Relaxed surfaces of ReAlZn5 (Immm)

Miller indices refer to the conventional cell with roughly a = 5.2 Å, b = 5.4 Å, c = 7.7 Å. A slab's termination, or an adsorbate's site, needn't be the most stable one. Unless it was free, the lattice is the bulk crystal's, which may come from another functional.

A (011) slab (8 Al, 8 Re and 40 Zn atoms), relaxed in r2SCAN:
56
Lattice="5.2102 0 0 0 9.3522 0 0 0 32.0188" pbc="T T F"
Zn 1.218 2.543 7.332
Zn 3.841 2.543 7.332
Zn 5.135 4.924 7.372
Zn 1.216 8.657 9.11
Zn 3.843 8.657 9.11
Al 2.53 6.395 9.151
Al 5.135 1.545 9.442
Re 2.53 1.701 9.456
Zn 1.276 4.072 9.517
Zn 3.783 4.072 9.517
Re 5.135 6.318 9.499
Zn 2.53 0.122 11.537
Zn 1.214 2.461 11.608
Zn 3.845 2.461 11.608
Zn 5.135 4.835 11.647
Zn 1.245 7.188 11.551
Zn 3.814 7.188 11.551
Zn 1.231 0.962 13.788
Zn 3.828 0.962 13.788
Al 2.53 3.299 13.789
Re 5.135 3.299 13.81
Zn 1.229 5.649 13.789
Zn 3.83 5.649 13.789
Re 2.53 7.984 13.787
Al 5.135 7.978 13.776
Zn 5.135 1.787 15.987
Zn 1.227 4.129 15.981
Zn 3.832 4.129 15.981
Zn 2.53 6.472 15.976
Zn 1.227 8.805 15.981
Zn 3.832 8.805 15.981
Al 2.53 0.28 18.187
Re 5.135 0.275 18.176
Zn 1.225 2.609 18.173
Zn 3.834 2.609 18.173
Re 2.53 4.96 18.152
Al 5.135 4.96 18.174
Zn 1.223 7.296 18.175
Zn 3.836 7.296 18.175
Zn 2.53 3.423 20.316
Zn 1.209 1.071 20.412
Zn 3.85 1.071 20.412
Zn 1.24 5.798 20.355
Zn 3.819 5.798 20.355
Zn 5.135 8.136 20.426
Zn 1.178 4.187 22.446
Zn 3.881 4.187 22.446
Re 2.53 1.94 22.464
Re 5.135 6.557 22.507
Al 2.53 6.713 22.521
Al 5.135 1.863 22.812
Zn 1.238 8.954 22.853
Zn 3.821 8.954 22.853
Zn 2.53 3.335 24.591
Zn 1.236 5.716 24.63
Zn 3.823 5.716 24.63

A (011) slab (4 Al, 4 Re and 20 Zn atoms), relaxed in r2SCAN with the first 14 atoms held:
28
Lattice="5.2102 0 0 2.6051 4.6761 0 0 0 29.8315" pbc="T T F"
Zn 1.303 0.965 11.635
Zn 3.908 0.965 11.635
Al 2.605 3.303 11.635
Re 5.21 3.303 11.635
Zn 5.21 1.791 13.822
Zn 3.908 4.129 13.822
Zn 6.513 4.129 13.822
Al 2.605 0.279 16.009
Re 5.21 0.279 16.009
Zn 3.908 2.617 16.009
Zn 6.513 2.617 16.009
Zn 1.303 1.105 18.197
Zn 3.908 1.105 18.197
Zn 2.605 3.443 18.197
Al 5.21 1.65 7.046
Zn 3.897 4.008 7.022
Zn 6.523 4.008 7.022
Re 2.605 1.663 7.406
Zn 2.605 0.117 9.396
Zn 3.931 2.489 9.386
Zn 6.489 2.489 9.386
Re 2.605 1.896 20.344
Zn 3.912 4.239 20.334
Zn 6.509 4.239 20.334
Al 5.21 1.905 20.516
Zn 2.605 0.422 22.562
Zn 3.861 2.917 22.643
Zn 6.559 2.917 22.643

A (101) slab (4 Al, 4 Re and 20 Zn atoms), relaxed in r2SCAN with the first 14 atoms held:
28
Lattice="5.3184 0 0 -2.6592 4.6455 0 0 0 29.6186" pbc="T T F"
Zn 1.33 2.06 11.574
Zn 3.989 2.06 11.574
Al 0 4.383 11.574
Zn 0 1.198 13.731
Re 2.659 1.198 13.731
Zn -1.33 3.521 13.731
Zn 1.33 3.521 13.731
Zn 1.33 0.336 15.888
Zn 3.989 0.336 15.888
Al 2.659 2.659 15.888
Zn 1.33 1.797 18.045
Zn 3.989 1.797 18.045
Zn 0 4.12 18.045
Re 2.659 4.12 18.045
Al 0 1.555 7.211
Zn -1.257 3.971 7.161
Zn 1.257 3.971 7.161
Zn 2.659 2.964 9.318
Zn 1.335 0.625 9.389
Zn 3.983 0.625 9.389
Re 0 2.93 9.506
Al 0 0.874 20.229
Zn -1.349 3.224 20.242
Zn 1.349 3.224 20.242
Re 0 2.351 22.177
Zn 1.353 0.043 22.547
Zn 3.966 0.043 22.547
Zn 2.659 2.335 22.541
